Relaxed structures from a DFT study of atomic H adsorbed on bare monoclinic HfO2(001)

They can include metastable forms and reference structures, such as a clean host or a free molecule. Learned potentials proposed many of the starting structures, and made any amorphous part.

A slab (HHf32O64, net moment 1 μB), relaxed in r2SCAN+rVV10 with the first 24 atoms held:
97
Lattice="10.179 0 0 0 10.3684 0 0 0 27" pbc="T T F"
O 4.043 3.686 5
O 9.132 3.686 5
O 4.043 8.87 5
O 9.132 8.87 5
O 1.29 1.035 5.263
O 6.38 1.035 5.263
O 1.29 6.219 5.263
O 6.38 6.219 5.263
Hf 2.806 4.949 5.895
Hf 7.896 4.949 5.895
Hf 2.806 10.133 5.895
Hf 7.896 10.133 5.895
Hf 0.106 2.399 6.099
Hf 5.196 2.399 6.099
Hf 0.106 7.583 6.099
Hf 5.196 7.583 6.099
O 1.55 3.67 6.667
O 6.64 3.67 6.667
O 1.55 8.854 6.667
O 6.64 8.854 6.667
O 3.633 1.3 6.998
O 8.723 1.3 6.998
O 3.633 6.484 6.998
O 8.723 6.484 6.998
O 3.926 3.965 7.596
O 9.02 3.968 7.572
O 9.013 9.146 7.595
O 3.925 9.158 7.596
O 0.874 1.597 7.985
O 5.962 1.599 7.989
O 0.874 6.787 7.987
O 5.961 6.785 7.992
Hf 2.469 2.806 8.472
Hf 7.561 2.81 8.458
Hf 2.464 7.999 8.469
Hf 7.548 8.005 8.479
Hf 4.737 0.247 8.826
Hf 9.846 0.226 8.819
Hf 4.745 5.419 8.823
Hf 9.829 5.421 8.805
O 1.244 4.192 9.271
O 6.31 4.16 9.293
O 1.232 9.346 9.302
O 6.316 9.372 9.299
O 3.189 1.313 9.723
O 8.289 1.309 9.725
O 3.193 6.506 9.73
O 8.278 6.497 9.723
O 8.69 3.852 10.139
O 3.602 3.863 10.222
O 3.588 9.049 10.209
O 8.666 9.031 10.214
O 0.473 0.994 10.633
O 5.555 1.027 10.673
O 0.447 6.181 10.66
O 5.547 6.192 10.657
Hf 2.036 4.941 11.095
Hf 7.15 4.946 11.092
Hf 2.053 10.144 11.126
Hf 7.132 10.137 11.116
Hf 9.418 2.381 11.426
Hf 4.369 2.414 11.519
Hf 9.394 7.537 11.492
Hf 4.316 7.566 11.462
O 0.87 3.535 11.891
O 5.894 8.782 11.939
O 5.936 3.642 12.015
O 0.775 8.808 11.965
O 2.886 1.244 12.343
O 7.905 1.278 12.348
O 2.809 6.427 12.345
O 7.901 6.397 12.353
O 8.36 3.865 12.764
O 3.123 9.098 12.922
O 8.223 9.084 12.913
O 3.153 3.907 12.953
O 0.143 1.504 13.234
O 0.071 6.738 13.323
O 5.161 6.744 13.304
O 5.219 1.628 13.375
Hf 6.904 2.725 13.8
Hf 1.586 2.776 13.811
Hf 1.524 8.012 13.83
Hf 6.646 7.994 13.837
Hf 9.115 0.187 14.023
Hf 3.97 0.275 14.043
Hf 3.818 5.526 14.014
Hf 8.974 5.357 14.066
O 0.424 4.165 14.611
O 0.392 9.351 14.736
O 5.469 9.36 14.671
O 5.394 4.228 14.775
O 7.878 1.398 14.948
O 2.695 1.487 14.945
O 7.739 6.701 14.936
O 2.655 6.75 14.964
H 6.002 4.676 15.387

A slab (HHf32O64, net moment 1 μB), relaxed in r2SCAN+rVV10 with the first 24 atoms held:
97
Lattice="10.179 0 0 0 10.3684 0 0 0 27" pbc="T T F"
O 4.043 3.686 5
O 9.132 3.686 5
O 4.043 8.87 5
O 9.132 8.87 5
O 1.29 1.035 5.263
O 6.38 1.035 5.263
O 1.29 6.219 5.263
O 6.38 6.219 5.263
Hf 2.806 4.949 5.895
Hf 7.896 4.949 5.895
Hf 2.806 10.133 5.895
Hf 7.896 10.133 5.895
Hf 0.106 2.399 6.099
Hf 5.196 2.399 6.099
Hf 0.106 7.583 6.099
Hf 5.196 7.583 6.099
O 1.55 3.67 6.667
O 6.64 3.67 6.667
O 1.55 8.854 6.667
O 6.64 8.854 6.667
O 3.633 1.3 6.998
O 8.723 1.3 6.998
O 3.633 6.484 6.998
O 8.723 6.484 6.998
O 3.93 3.968 7.572
O 9.016 3.965 7.597
O 3.924 9.147 7.595
O 9.015 9.157 7.596
O 0.873 1.598 7.989
O 5.963 1.598 7.985
O 0.872 6.785 7.992
O 5.963 6.787 7.987
Hf 2.472 2.81 8.458
Hf 7.558 2.807 8.472
Hf 2.459 8.005 8.479
Hf 7.553 7.999 8.469
Hf 4.757 0.226 8.819
Hf 9.826 0.247 8.826
Hf 4.739 5.421 8.806
Hf 9.834 5.419 8.824
O 1.22 4.16 9.293
O 6.334 4.193 9.271
O 6.321 9.347 9.302
O 1.226 9.372 9.299
O 3.2 1.309 9.725
O 8.279 1.314 9.723
O 3.189 6.497 9.723
O 8.283 6.506 9.73
O 3.6 3.853 10.139
O 8.691 3.863 10.222
O 3.576 9.031 10.214
O 8.678 9.049 10.209
O 5.562 0.995 10.633
O 0.466 1.027 10.673
O 0.458 6.192 10.657
O 5.537 6.181 10.66
Hf 2.061 4.946 11.092
Hf 7.126 4.942 11.095
Hf 2.043 10.137 11.115
Hf 7.143 10.145 11.126
Hf 4.328 2.381 11.426
Hf 9.46 2.414 11.518
Hf 4.305 7.538 11.492
Hf 9.405 7.566 11.462
O 5.958 3.536 11.891
O 0.804 8.783 11.939
O 0.846 3.643 12.015
O 5.865 8.81 11.965
O 7.976 1.246 12.342
O 2.815 1.278 12.348
O 7.898 6.428 12.345
O 2.812 6.397 12.352
O 3.268 3.865 12.765
O 3.133 9.084 12.913
O 8.212 9.099 12.922
O 8.241 3.909 12.953
O 5.232 1.504 13.234
O 0.071 6.745 13.305
O 5.16 6.741 13.323
O 0.13 1.629 13.375
Hf 1.814 2.728 13.801
Hf 6.676 2.777 13.811
Hf 1.556 7.995 13.836
Hf 6.613 8.014 13.83
Hf 4.024 0.188 14.022
Hf 9.06 0.276 14.043
Hf 8.906 5.528 14.015
Hf 3.884 5.358 14.066
O 5.513 4.166 14.611
O 0.38 9.36 14.671
O 5.48 9.353 14.736
O 0.302 4.23 14.778
O 2.788 1.4 14.948
O 7.784 1.487 14.944
O 2.648 6.7 14.935
O 7.743 6.753 14.965
H 0.91 4.676 15.391
